Relaxed point defects in CuSiAlTe4 (I-4)

Each is one defect in a periodic cell, named by the atoms that it adds and removes. Nearby atoms may have rearranged, and its site needn't be the most stable one. Unless it was free, the lattice is the bulk crystal's, which may come from another functional.

One interstitial Al atom (Al9Cu8Si8Te32, charge +3), loosely relaxed in r2SCAN:
57
Lattice="-11.8273 0 0 0 -11.8273 0 -5.9137 -5.9137 11.6493" pbc="T T T"
Te -1.431 -7.406 1.378
Te -4.487 -4.429 1.372
Te -10.215 -10.466 1.489
Te -4.288 -10.46 1.507
Te -7.561 -7.314 1.5
Te -10.182 -4.524 1.51
Te -7.514 -1.372 1.465
Te -1.633 -1.378 1.505
Al -5.991 -8.953 2.8
Al -11.759 -2.888 2.801
Al -2.956 -5.913 2.902
Al -11.732 -8.966 3.012
Al -5.999 -2.86 3.003
Te -10.275 -13.188 4.333
Te -4.374 -13.129 4.327
Te -13.369 -10.507 4.33
Te -7.478 -10.461 4.34
Te -10.257 -7.251 4.328
Te -7.479 -4.565 4.315
Te -4.434 -7.435 4.454
Te -13.305 -4.399 4.458
Si -11.811 -11.84 5.846
Si -5.939 -11.817 5.849
Cu -8.864 -8.856 5.826
Cu -8.873 -2.963 5.819
Cu -3.031 -14.677 5.881
Cu -14.705 -8.97 5.89
Si -11.794 -6.019 5.904
Si -5.946 -5.814 5.892
Te -7.26 -13.413 7.329
Te -10.474 -10.257 7.319
Te -4.576 -10.28 7.346
Te -7.242 -7.462 7.324
Te -10.486 -4.369 7.318
Te -13.161 -13.384 7.353
Te -13.181 -7.522 7.379
Te -4.543 -4.32 7.357
Al -14.788 -11.834 8.731
Al -8.866 -11.83 8.683
Al -8.866 -5.914 8.722
Al -14.783 -5.919 8.76
Te -13.233 -16.137 10.149
Te -16.332 -13.443 10.129
Te -10.442 -13.4 10.115
Te -13.258 -10.209 10.129
Te -7.302 -10.239 10.118
Te -10.412 -7.521 10.137
Te -7.335 -16.132 10.151
Te -16.348 -7.502 10.156
Si -14.798 -14.801 11.639
Si -8.966 -14.824 11.58
Cu -11.934 -11.899 11.567
Cu -17.647 -11.751 11.572
Si -14.788 -8.856 11.639
Si -8.788 -8.829 11.576
Cu -11.812 -5.91 11.613
Cu -5.931 -5.912 11.637

One interstitial Al atom (Al9Cu8Si8Te32, charge +2, atomic moments summing to 0.5 μB), loosely relaxed in r2SCAN:
57
Lattice="-11.8273 0 0 0 -11.8273 0 -5.9137 -5.9137 11.6493" pbc="T T T"
Te -1.408 -7.383 1.394
Te -4.516 -4.437 1.405
Te -10.228 -10.463 1.49
Te -4.298 -10.48 1.492
Te -7.545 -7.317 1.506
Te -10.191 -4.521 1.508
Te -7.513 -1.373 1.477
Te -1.609 -1.357 1.496
Al -5.967 -8.959 2.791
Al -11.763 -2.879 2.796
Al -2.965 -5.921 2.896
Al -11.734 -8.951 3.012
Al -6.014 -2.879 3.019
Te -10.268 -13.194 4.333
Te -4.377 -13.142 4.322
Te -13.371 -10.495 4.327
Te -7.474 -10.454 4.336
Te -10.25 -7.254 4.33
Te -7.509 -4.552 4.341
Te -4.421 -7.45 4.423
Te -13.326 -4.38 4.434
Cu -8.89 -14.79 5.847
Si -11.813 -11.842 5.84
Si -5.935 -11.814 5.847
Cu -8.859 -8.857 5.831
Cu -3.036 -14.678 5.888
Cu -14.703 -8.969 5.889
Si -11.804 -6.011 5.895
Si -5.945 -5.808 5.907
Te -7.266 -13.405 7.331
Te -10.464 -10.266 7.315
Te -4.567 -10.275 7.347
Te -7.252 -7.468 7.341
Te -10.499 -4.377 7.333
Te -13.162 -13.389 7.352
Te -13.186 -7.52 7.379
Te -4.532 -4.303 7.39
Al -14.785 -11.835 8.726
Al -8.864 -11.833 8.698
Al -8.874 -5.93 8.724
Al -14.779 -5.913 8.762
Te -13.222 -16.137 10.143
Te -7.344 -16.133 10.127
Te -16.326 -13.433 10.133
Te -10.459 -13.404 10.105
Te -13.257 -10.216 10.126
Te -7.276 -10.241 10.073
Te -16.349 -7.502 10.148
Te -10.409 -7.53 10.141
Si -14.792 -14.806 11.643
Si -8.963 -14.82 11.581
Cu -11.935 -11.903 11.568
Cu -17.643 -11.741 11.563
Si -14.784 -8.853 11.641
Si -8.769 -8.85 11.58
Cu -11.818 -5.925 11.607
Cu -5.928 -5.899 11.616

One interstitial Si atom (Al8Cu8Si9Te32, charge +4), loosely relaxed in r2SCAN:
57
Lattice="-11.8273 0 0 0 -11.8273 0 -5.9137 -5.9137 11.6493" pbc="T T T"
Te -1.441 -7.375 1.395
Te -4.476 -4.456 1.39
Te -10.248 -10.464 1.475
Te -4.28 -10.467 1.498
Te -7.571 -7.323 1.508
Te -10.174 -4.518 1.519
Te -7.492 -1.373 1.451
Te -1.642 -1.377 1.499
Al -5.985 -8.962 2.774
Al -11.764 -2.881 2.781
Si -2.953 -5.912 2.897
Al -11.717 -8.969 3.047
Al -6.016 -2.853 3.031
Te -10.281 -13.211 4.337
Te -4.377 -13.122 4.318
Te -13.364 -10.52 4.323
Te -10.247 -7.244 4.337
Te -7.486 -4.574 4.315
Te -7.466 -10.432 4.351
Te -4.385 -7.42 4.441
Te -13.345 -4.424 4.45
Si -11.806 -11.847 5.846
Si -5.937 -11.81 5.848
Cu -8.86 -8.844 5.844
Cu -8.872 -2.976 5.826
Cu -3.038 -14.679 5.87
Cu -14.692 -8.968 5.877
Si -11.794 -6.057 5.93
Si -5.943 -5.784 5.904
Te -13.16 -13.4 7.345
Te -7.258 -13.41 7.322
Te -10.478 -10.255 7.317
Te -4.573 -10.261 7.337
Te -7.218 -7.458 7.327
Te -10.503 -4.369 7.318
Te -13.193 -7.538 7.404
Te -4.542 -4.306 7.374
Al -14.786 -11.832 8.729
Al -8.867 -11.829 8.672
Al -8.861 -5.911 8.72
Al -14.786 -5.914 8.777
Te -16.348 -13.439 10.134
Te -10.463 -13.392 10.099
Te -13.241 -10.214 10.138
Te -7.286 -10.245 10.101
Te -10.412 -7.534 10.13
Te -13.23 -16.124 10.15
Te -7.338 -16.112 10.153
Te -16.353 -7.513 10.155
Si -14.808 -14.804 11.637
Si -9.001 -14.82 11.561
Cu -11.933 -11.909 11.59
Cu -17.649 -11.744 11.589
Si -14.784 -8.855 11.638
Si -8.762 -8.831 11.555
Cu -11.803 -5.905 11.594
Cu -5.947 -5.919 11.62

One interstitial Si atom (Al8Cu8Si9Te32, charge +3, atomic moments summing to 0.6 μB), relaxed in r2SCAN:
57
Lattice="-11.8273 0 0 0 -11.8273 0 -5.9137 -5.9137 11.6493" pbc="T T T"
Te -1.399 -7.446 1.295
Te -4.492 -4.437 1.368
Te -10.218 -10.469 1.485
Te -4.287 -10.457 1.507
Te -7.567 -7.317 1.499
Te -10.188 -4.52 1.512
Te -7.506 -1.381 1.47
Te -1.635 -1.378 1.51
Al -6.002 -8.959 2.797
Al -11.744 -2.868 2.81
Si -2.907 -5.927 2.922
Al -11.741 -8.963 2.999
Al -5.994 -2.87 3.011
Te -10.254 -13.17 4.337
Te -4.379 -13.124 4.33
Te -13.373 -10.503 4.325
Te -7.486 -10.464 4.34
Te -10.274 -7.243 4.32
Te -7.484 -4.568 4.317
Te -4.479 -7.462 4.479
Te -13.272 -4.312 4.514
Si -11.809 -11.832 5.841
Cu -8.877 -8.853 5.816
Cu -8.87 -2.962 5.82
Cu -3.047 -14.65 5.912
Si -5.945 -11.814 5.852
Cu -14.715 -8.963 5.886
Si -11.796 -5.997 5.906
Si -5.96 -5.823 5.897
Te -7.26 -13.41 7.334
Te -10.478 -10.253 7.32
Te -4.572 -10.28 7.347
Te -7.247 -7.477 7.319
Te -10.468 -4.372 7.328
Te -13.147 -13.378 7.361
Te -13.186 -7.51 7.372
Te -4.554 -4.326 7.362
Al -14.78 -11.832 8.731
Al -8.868 -11.826 8.683
Al -8.871 -5.939 8.724
Al -14.786 -5.918 8.762
Te -7.34 -16.155 10.139
Te -13.233 -16.137 10.149
Te -16.329 -13.445 10.115
Te -10.443 -13.404 10.104
Te -13.249 -10.21 10.133
Te -7.304 -10.229 10.11
Te -10.425 -7.533 10.146
Te -16.343 -7.506 10.161
Cu -17.631 -11.742 11.548
Si -14.801 -14.803 11.635
Si -8.967 -14.843 11.557
Cu -11.932 -11.91 11.57
Si -14.784 -8.86 11.642
Si -8.792 -8.834 11.584
Cu -11.813 -5.907 11.616
Cu -5.934 -5.92 11.638

Te in place of one Cu atom (Al8Cu7Si8Te33, charge +3), loosely relaxed in r2SCAN:
56
Lattice="-11.8273 0 0 0 -11.8273 0 -5.9137 -5.9137 11.6493" pbc="T T T"
Cu -5.929 -11.825 0.007
Si -3.042 -8.79 0.104
Si -8.8 -3.055 0.073
Te -4.318 -10.446 1.523
Te -7.457 -7.259 1.506
Te -1.595 -7.268 1.51
Te -4.363 -4.584 1.527
Te -10.257 -4.547 1.519
Te -7.528 -1.396 1.508
Te -9.962 -10.158 1.691
Te -1.929 -1.603 1.706
Al -5.884 -8.853 2.938
Al -5.949 -2.983 2.928
Al -11.888 -8.789 3.007
Al -11.824 -3.016 2.985
Te -10.293 -13.158 4.291
Te -4.359 -13.216 4.318
Te -13.402 -10.492 4.295
Te -7.491 -4.572 4.335
Te -7.433 -10.43 4.366
Te -10.253 -7.256 4.353
Te -4.355 -7.247 4.351
Te -13.39 -4.586 4.368
Si -11.84 -11.826 5.816
Si -5.893 -11.824 5.833
Cu -14.756 -8.862 5.794
Si -11.806 -5.905 5.844
Si -5.924 -5.904 5.831
Cu -2.963 -2.966 5.834
Cu -8.893 -2.94 5.771
Cu -8.868 -8.862 5.854
Te -13.151 -13.417 7.314
Te -7.309 -13.361 7.299
Te -10.509 -10.257 7.314
Te -4.51 -10.272 7.309
Te -13.146 -7.483 7.316
Te -7.229 -7.497 7.347
Te -10.472 -4.318 7.321
Te -4.598 -4.327 7.338
Al -8.925 -5.979 8.648
Al -14.729 -5.853 8.619
Al -14.753 -11.859 8.696
Al -8.886 -11.791 8.699
Te -16.157 -7.776 9.897
Te -7.476 -15.946 10.025
Te -10.422 -13.456 10.095
Te -16.335 -13.394 10.141
Te -13.213 -10.249 10.13
Te -7.336 -10.212 10.145
Te -13.236 -16.154 10.152
Te -10.455 -7.491 10.154
Si -14.69 -14.655 11.582
Cu -11.799 -11.855 11.602
Cu -5.926 -11.81 11.619
Si -8.994 -8.975 11.607
Te -17.654 -5.96 11.645

Te in place of one Cu atom (Al8Cu7Si8Te33, charge +1), loosely relaxed in r2SCAN:
56
Lattice="-11.8273 0 0 0 -11.8273 0 -5.9137 -5.9137 11.6493" pbc="T T T"
Si -8.779 -3.095 0.001
Te -11.34 -0.45 0.549
Te -1.65 -7.312 1.437
Te -4.335 -10.409 1.472
Te -7.463 -7.224 1.503
Te -4.378 -4.561 1.512
Te -10.266 -4.549 1.481
Te -7.541 -1.424 1.477
Te -1.97 -1.591 1.698
Te -9.859 -10.099 1.807
Al -11.903 -8.779 2.941
Al -5.893 -8.845 2.907
Al -5.936 -2.955 2.922
Al -11.816 -2.948 2.892
Te -10.286 -13.158 4.326
Te -4.38 -13.178 4.332
Te -13.389 -10.48 4.282
Te -4.364 -7.235 4.332
Te -13.367 -4.559 4.32
Te -7.485 -4.541 4.336
Te -7.413 -10.435 4.365
Te -10.311 -7.262 4.363
Cu -8.873 -14.748 5.81
Si -11.841 -11.824 5.819
Cu -8.87 -8.854 5.828
Cu -2.937 -8.856 5.776
Si -11.844 -5.876 5.839
Si -5.941 -5.912 5.827
Cu -2.976 -2.977 5.792
Si -5.901 -11.795 5.865
Te -13.186 -13.411 7.289
Te -7.246 -13.382 7.333
Te -10.487 -10.265 7.3
Te -4.503 -10.252 7.325
Te -13.174 -7.466 7.315
Te -7.282 -7.457 7.345
Te -10.486 -4.323 7.302
Te -4.598 -4.335 7.317
Al -14.776 -5.867 8.647
Al -8.911 -11.855 8.692
Al -14.752 -11.849 8.705
Al -8.896 -5.862 8.712
Te -7.434 -15.99 10.019
Te -16.188 -7.769 9.958
Te -16.34 -13.396 10.133
Te -10.493 -13.393 10.116
Te -13.166 -10.281 10.109
Te -7.391 -10.229 10.133
Te -10.474 -7.478 10.105
Te -13.266 -16.156 10.153
Si -8.941 -14.767 11.573
Si -14.705 -14.641 11.602
Cu -11.803 -11.837 11.628
Cu -5.958 -11.821 11.604
Si -9.027 -8.947 11.584
Cu -11.85 -5.92 11.643

Te in place of one Cu atom (Al8Cu7Si8Te33, charge +2, atomic moments summing to 0.6 μB), loosely relaxed in r2SCAN:
56
Lattice="-11.8273 0 0 0 -11.8273 0 -5.9137 -5.9137 11.6493" pbc="T T T"
Si -3.026 -8.841 0.014
Si -8.778 -3.083 0.008
Te -11.412 -0.36 0.394
Te -4.334 -10.435 1.498
Te -1.633 -7.285 1.468
Te -7.445 -7.233 1.495
Te -4.376 -4.565 1.519
Te -10.272 -4.527 1.486
Te -7.549 -1.41 1.481
Te -1.949 -1.592 1.704
Te -9.897 -10.089 1.759
Al -5.897 -8.854 2.922
Al -5.953 -2.963 2.92
Al -11.905 -8.771 2.969
Al -11.851 -3.006 2.959
Te -10.308 -13.158 4.289
Te -4.381 -13.191 4.322
Te -13.398 -10.478 4.284
Te -4.37 -7.241 4.339
Te -7.493 -4.552 4.337
Te -7.433 -10.447 4.359
Te -10.284 -7.256 4.355
Te -13.392 -4.593 4.356
Cu -8.891 -14.749 5.779
Si -11.848 -11.821 5.811
Cu -8.866 -8.86 5.834
Cu -2.936 -8.854 5.781
Si -11.815 -5.887 5.847
Si -5.937 -5.906 5.83
Cu -2.979 -2.968 5.809
Si -5.903 -11.812 5.855
Te -13.171 -13.415 7.292
Te -7.292 -13.366 7.319
Te -10.503 -10.257 7.299
Te -4.509 -10.262 7.316
Te -13.158 -7.471 7.312
Te -7.263 -7.47 7.348
Te -10.475 -4.307 7.318
Te -4.606 -4.324 7.325
Al -14.749 -5.85 8.621
Al -14.751 -11.854 8.691
Al -8.906 -11.811 8.698
Al -8.9 -5.902 8.701
Te -16.164 -7.777 9.903
Te -13.256 -16.146 10.148
Te -7.418 -16.02 10.085
Te -16.341 -13.386 10.128
Te -10.447 -13.435 10.099
Te -13.167 -10.281 10.102
Te -7.371 -10.21 10.139
Te -10.467 -7.477 10.128
Si -14.696 -14.628 11.585
Cu -11.785 -11.848 11.606
Cu -5.949 -11.811 11.606
Si -9.018 -8.952 11.598
Cu -11.857 -5.914 11.648

Te in place of one Al atom (Al7Cu8Si8Te33, charge +1), relaxed in r2SCAN:
56
Lattice="-11.8273 0 0 0 -11.8273 0 -5.9137 -5.9137 11.6493" pbc="T T T"
Si -8.862 -2.965 0
Te -10.05 -10.615 1.3
Te -1.684 -7.224 1.446
Te -4.313 -10.419 1.504
Te -7.528 -7.331 1.482
Te -10.225 -4.514 1.493
Te -4.298 -4.545 1.497
Te -7.491 -1.423 1.505
Te -1.605 -1.418 1.469
Al -5.923 -8.867 2.914
Al -11.833 -2.96 2.898
Al -5.89 -2.984 2.937
Te -11.755 -8.965 2.998
Te -10.335 -13.147 4.325
Te -7.469 -10.446 4.345
Te -4.392 -7.256 4.339
Te -13.356 -4.549 4.346
Te -4.366 -13.2 4.369
Te -13.716 -10.712 4.415
Te -10.014 -6.939 4.445
Te -7.472 -4.513 4.38
Cu -8.908 -14.724 5.839
Si -11.928 -11.866 5.85
Si -5.929 -11.815 5.844
Cu -3.004 -8.883 5.834
Cu -8.856 -8.796 5.822
Cu -14.784 -2.98 5.848
Si -5.929 -5.914 5.859
Si -11.78 -5.84 5.876
Te -7.273 -13.374 7.338
Te -10.523 -10.246 7.253
Te -13.147 -7.49 7.28
Te -4.558 -4.369 7.343
Te -13.198 -13.434 7.397
Te -4.595 -10.266 7.364
Te -7.245 -7.472 7.39
Te -10.47 -4.289 7.403
Al -14.802 -11.83 8.745
Al -8.907 -11.797 8.676
Al -14.756 -5.944 8.691
Al -8.874 -5.904 8.755
Te -13.177 -16.171 10.099
Te -16.344 -13.438 10.15
Te -13.241 -10.227 10.141
Te -7.346 -10.234 10.134
Te -16.308 -7.542 10.114
Te -10.425 -7.519 10.143
Te -7.323 -16.118 10.156
Te -10.433 -13.379 10.151
Si -14.721 -14.792 11.566
Si -8.912 -14.784 11.62
Cu -11.85 -11.807 11.641
Cu -5.93 -11.822 11.63
Si -8.883 -8.883 11.637
Cu -5.921 -5.957 11.573
Cu -11.812 -5.929 11.641

Te in place of one Si atom (Al8Cu8Si7Te33, charge +2), relaxed in r2SCAN:
56
Lattice="-11.8273 0 0 0 -11.8273 0 -5.9137 -5.9137 11.6493" pbc="T T T"
Si -8.909 -8.838 0.026
Cu -0.007 -5.915 0.011
Si -2.921 -2.972 0.029
Te -10.233 -10.417 1.508
Te -4.322 -10.422 1.486
Te -7.512 -7.295 1.485
Te -1.656 -7.259 1.485
Te -10.183 -4.581 1.485
Te -4.308 -4.512 1.503
Te -7.549 -1.415 1.506
Te -1.578 -1.4 1.504
Al -11.85 -8.809 2.837
Al -11.785 -3.002 2.835
Al -5.935 -8.853 2.91
Al -5.894 -2.961 2.923
Te -10.048 -13.253 4.105
Te -13.61 -10.347 4.076
Te -10.298 -7.306 4.341
Te -4.379 -7.23 4.302
Te -7.449 -4.587 4.301
Te -13.349 -4.49 4.341
Te -4.366 -13.202 4.376
Te -7.455 -10.436 4.364
Cu -2.959 -8.839 5.749
Cu -8.852 -2.969 5.742
Te -11.873 -11.856 5.818
Si -5.909 -11.818 5.849
Si -11.827 -5.905 5.806
Si -5.924 -5.925 5.831
Cu -14.796 -14.795 5.903
Cu -8.863 -8.861 5.89
Te -7.303 -13.36 7.318
Te -4.49 -10.296 7.31
Te -13.197 -7.456 7.297
Te -7.228 -7.489 7.342
Te -10.437 -4.362 7.282
Te -4.61 -4.359 7.329
Te -10.407 -10.048 7.545
Te -13.268 -13.703 7.637
Al -14.82 -5.922 8.703
Al -8.834 -5.904 8.702
Al -14.827 -11.883 8.801
Al -8.826 -11.792 8.792
Te -13.273 -16.106 10.13
Te -13.251 -10.234 10.137
Te -10.369 -7.54 10.124
Te -7.324 -16.134 10.155
Te -16.406 -13.452 10.179
Te -10.415 -13.391 10.158
Te -7.268 -10.202 10.183
Te -16.339 -7.498 10.163
Cu -5.912 -17.728 11.639
Si -8.869 -14.765 11.632
Cu -11.83 -11.802 11.634
Si -14.805 -8.897 11.633
Cu -11.82 -5.932 11.596

Cu in place of one Te atom (Al8Cu9Si8Te31, charge -1), loosely relaxed in r2SCAN:
56
Lattice="-11.8273 0 0 0 -11.8273 0 -5.9137 -5.9137 11.6493" pbc="T T T"
Si -8.73 -9.117 0.03
Si -3.019 -8.75 0.002
Si -2.975 -3.025 0.001
Si -8.909 -2.812 0.13
Cu -0.522 -11.487 0.529
Cu -10.202 -10.6 0.811
Te -4.317 -10.363 1.499
Te -7.518 -7.354 1.467
Te -1.489 -7.448 1.526
Te -4.339 -4.572 1.489
Te -10.231 -4.478 1.532
Te -7.416 -1.338 1.561
Te -1.787 -1.517 1.654
Al -11.793 -9.557 2.328
Al -5.911 -8.812 2.922
Al -5.863 -2.966 2.938
Al -11.845 -2.979 2.969
Te -10.422 -7.537 4.113
Te -10.295 -13.14 4.288
Te -13.394 -10.487 4.331
Te -7.448 -10.423 4.341
Te -7.437 -4.567 4.321
Te -4.37 -13.187 4.405
Te -4.34 -7.258 4.356
Te -13.381 -4.575 4.366
Si -11.822 -6.108 5.699
Si -11.843 -11.797 5.809
Cu -14.774 -8.891 5.817
Cu -8.898 -8.81 5.771
Cu -8.878 -2.943 5.752
Cu -14.744 -14.78 5.886
Si -5.941 -11.817 5.857
Si -5.885 -5.901 5.852
Te -10.445 -4.494 7.15
Te -7.312 -13.384 7.325
Te -10.465 -10.236 7.305
Te -7.247 -7.475 7.325
Te -13.127 -13.354 7.363
Te -4.543 -10.283 7.351
Te -13.219 -7.509 7.357
Te -4.546 -4.337 7.373
Al -8.837 -11.755 8.72
Al -8.872 -5.93 8.707
Al -14.785 -11.842 8.774
Al -14.668 -5.802 8.794
Te -12.969 -16.04 9.993
Te -10.438 -13.292 10.125
Te -7.42 -16.089 10.182
Te -16.192 -13.486 10.216
Te -7.242 -10.22 10.187
Te -13.356 -10.096 10.19
Te -10.392 -7.529 10.153
Te -16.264 -6.849 10.714
Cu -11.779 -17.695 11.6
Cu -17.698 -11.898 11.64
Cu -11.921 -11.762 11.631

Cu in place of one Te atom (Al8Cu9Si8Te31, charge -3), relaxed in r2SCAN:
56
Lattice="-11.8273 0 0 0 -11.8273 0 -5.9137 -5.9137 11.6493" pbc="T T T"
Si -2.992 -8.831 0.015
Si -2.864 -2.96 0.026
Si -8.886 -2.903 0.048
Si -8.752 -9.044 0.067
Cu -11.673 -11.239 0.582
Te -7.435 -7.168 1.277
Te -4.385 -10.373 1.516
Te -1.51 -7.471 1.54
Te -10.227 -4.521 1.524
Te -4.24 -4.506 1.515
Te -7.451 -1.407 1.512
Te -1.549 -1.381 1.531
Cu -9.738 -10.201 1.725
Al -11.844 -9.522 2.527
Al -6.154 -8.817 2.801
Al -11.857 -2.988 2.94
Al -5.858 -2.958 2.948
Te -8.066 -10.298 3.739
Te -10.521 -7.475 4.195
Te -10.29 -13.242 4.341
Te -4.455 -7.425 4.324
Te -7.445 -4.604 4.295
Te -4.451 -13.186 4.403
Te -13.456 -10.553 4.407
Te -13.428 -4.542 4.363
Cu -8.943 -8.858 5.702
Si -11.855 -6.005 5.748
Si -11.843 -11.867 5.833
Si -6.123 -11.609 5.765
Si -5.906 -5.969 5.81
Cu -8.811 -2.984 5.808
Cu -2.987 -14.755 5.866
Cu -2.995 -8.923 5.88
Te -10.395 -4.469 7.235
Te -7.233 -13.437 7.342
Te -10.433 -10.308 7.305
Te -7.285 -7.553 7.254
Te -13.222 -7.492 7.322
Te -4.574 -4.404 7.34
Te -13.142 -13.418 7.375
Te -4.479 -10.319 7.462
Al -8.792 -11.869 8.688
Al -8.788 -5.943 8.722
Al -14.72 -11.83 8.8
Al -14.732 -5.891 8.786
Te -13.072 -16.124 10.01
Te -10.392 -13.364 10.121
Te -13.224 -10.082 10.141
Te -16.184 -13.484 10.179
Te -7.252 -10.276 10.179
Te -10.327 -7.524 10.165
Te -7.309 -16.15 10.258
Te -16.327 -7.13 10.502
Cu -11.727 -11.673 11.547
Cu -17.694 -11.945 11.642
Cu -11.791 -5.915 11.593

Cu in place of one Al atom (Al7Cu9Si8Te32, charge -2), relaxed in r2SCAN:
56
Lattice="-11.8273 0 0 0 -11.8273 0 -5.9137 -5.9137 11.6493" pbc="T T T"
Cu -11.779 -11.8 0.009
Si -8.914 -8.945 0.041
Si -2.922 -8.803 0.046
Cu -0.061 -5.926 0.007
Si -8.882 -2.955 0.015
Si -2.958 -2.961 0.012
Te -4.308 -10.415 1.487
Te -1.567 -7.358 1.542
Te -7.517 -7.342 1.478
Te -10.241 -4.523 1.5
Te -4.302 -4.529 1.517
Te -7.522 -1.398 1.511
Te -1.588 -1.404 1.493
Te -10.26 -10.386 1.55
Cu -11.816 -8.86 2.905
Al -5.914 -8.876 2.892
Al -11.828 -2.961 2.923
Al -5.911 -2.96 2.905
Te -10.311 -13.178 4.346
Te -4.363 -13.181 4.324
Te -13.329 -10.421 4.274
Te -7.47 -10.442 4.338
Te -10.331 -7.29 4.288
Te -4.372 -7.288 4.339
Te -7.473 -4.546 4.321
Te -13.354 -4.549 4.356
Cu -14.78 -14.777 5.825
Si -11.91 -11.782 5.787
Si -5.919 -11.824 5.819
Cu -14.763 -8.917 5.796
Cu -8.898 -8.811 5.806
Si -11.762 -5.951 5.8
Si -5.923 -5.914 5.82
Cu -8.886 -2.954 5.82
Te -13.182 -13.379 7.343
Te -7.271 -13.38 7.326
Te -10.478 -10.278 7.296
Te -4.56 -10.288 7.329
Te -13.182 -7.473 7.312
Te -7.265 -7.465 7.338
Te -10.468 -4.364 7.341
Te -4.554 -4.374 7.323
Al -14.794 -11.851 8.746
Al -8.902 -11.827 8.716
Al -14.769 -5.935 8.724
Al -8.861 -5.899 8.744
Te -13.251 -16.142 10.134
Te -10.418 -13.429 10.144
Te -7.348 -10.23 10.141
Te -16.331 -7.515 10.147
Te -7.335 -16.139 10.176
Te -16.324 -13.417 10.184
Te -13.25 -10.231 10.166
Te -10.415 -7.502 10.162
Cu -11.84 -17.728 11.638
Cu -11.822 -11.836 11.64

Cu in place of one Al atom (Al7Cu9Si8Te32, charge -1, atomic moments summing to 0.7 μB), relaxed in r2SCAN:
56
Lattice="-11.8273 0 0 0 -11.8273 0 -5.9137 -5.9137 11.6493" pbc="T T T"
Cu -11.777 -11.81 0.002
Si -8.908 -8.924 0.02
Si -2.935 -8.821 0.018
Cu -0.05 -5.927 0.012
Si -8.874 -2.962 0.018
Si -2.965 -2.957 0.015
Te -10.234 -10.394 1.531
Te -4.305 -10.416 1.49
Te -7.521 -7.334 1.48
Te -1.61 -7.341 1.52
Te -10.242 -4.524 1.509
Te -4.302 -4.529 1.519
Te -7.526 -1.395 1.513
Te -1.585 -1.398 1.494
Cu -11.832 -8.855 2.813
Al -5.913 -8.871 2.888
Al -11.83 -2.958 2.92
Al -5.916 -2.962 2.894
Te -10.305 -13.165 4.336
Te -4.353 -13.186 4.33
Te -7.463 -10.453 4.326
Te -13.301 -10.323 4.312
Te -10.366 -7.394 4.328
Te -4.377 -7.276 4.336
Te -13.358 -4.561 4.344
Te -7.484 -4.546 4.331
Cu -8.883 -14.768 5.818
Si -11.884 -11.786 5.799
Si -5.913 -11.82 5.818
Cu -2.961 -8.901 5.826
Cu -8.873 -8.838 5.822
Si -11.785 -5.944 5.814
Si -5.928 -5.919 5.827
Cu -14.777 -2.961 5.824
Te -13.183 -13.377 7.329
Te -7.264 -13.379 7.325
Te -10.469 -10.274 7.312
Te -4.569 -10.278 7.339
Te -13.182 -7.474 7.328
Te -7.259 -7.481 7.347
Te -10.46 -4.363 7.33
Te -4.556 -4.374 7.321
Al -14.79 -11.842 8.743
Al -8.893 -11.836 8.727
Al -14.773 -5.924 8.739
Al -8.862 -5.908 8.741
Te -13.242 -16.13 10.135
Te -10.431 -13.437 10.132
Te -7.329 -16.148 10.169
Te -16.331 -13.408 10.171
Te -13.243 -10.237 10.17
Te -7.348 -10.231 10.153
Te -16.328 -7.522 10.152
Te -10.42 -7.497 10.167
Cu -11.842 -17.726 11.641
Cu -11.817 -11.843 11.642

Cu in place of one Si atom (Al8Cu9Si7Te32, charge -3), relaxed in r2SCAN:
56
Lattice="-11.8273 0 0 0 -11.8273 0 -5.9137 -5.9137 11.6493" pbc="T T T"
Cu -11.828 -11.821 0.024
Si -8.906 -8.886 0.019
Si -2.931 -2.94 0.022
Te -4.309 -10.422 1.481
Te -7.494 -7.332 1.484
Te -1.599 -7.293 1.476
Te -10.207 -4.548 1.482
Te -4.332 -4.503 1.494
Te -7.501 -1.42 1.47
Te -1.569 -1.425 1.547
Te -10.25 -10.41 1.557
Al -5.9 -8.889 2.91
Al -5.923 -2.947 2.918
Al -11.946 -8.903 2.981
Al -11.707 -2.939 2.972
Te -10.276 -13.178 4.311
Te -4.37 -13.186 4.328
Te -13.382 -10.473 4.333
Te -7.463 -10.447 4.335
Te -10.303 -7.268 4.315
Te -13.354 -4.544 4.324
Te -7.464 -4.53 4.348
Te -4.369 -7.294 4.351
Cu -14.77 -14.778 5.844
Cu -8.892 -14.743 5.785
Cu -11.829 -11.84 5.838
Si -5.918 -11.823 5.832
Cu -8.897 -8.861 5.848
Cu -2.939 -8.903 5.786
Si -11.83 -5.914 5.826
Si -5.917 -5.915 5.812
Te -13.192 -13.411 7.327
Te -7.285 -13.355 7.333
Te -4.551 -10.291 7.33
Te -10.473 -10.243 7.316
Te -13.179 -7.481 7.331
Te -7.262 -7.462 7.313
Te -4.56 -4.371 7.304
Te -10.477 -4.343 7.32
Al -14.767 -11.959 8.653
Al -8.9 -11.686 8.655
Al -14.772 -5.911 8.715
Al -8.88 -5.912 8.708
Te -10.39 -13.382 10.096
Te -13.277 -10.261 10.102
Te -7.346 -16.153 10.163
Te -13.256 -16.148 10.173
Te -16.361 -13.432 10.176
Te -7.306 -10.21 10.18
Te -16.316 -7.488 10.165
Te -10.396 -7.48 10.177
Cu -11.829 -17.728 11.643
Si -8.887 -14.745 11.637
Cu -11.829 -11.824 11.6
Cu -5.915 -11.822 11.64
Si -14.776 -8.905 11.639
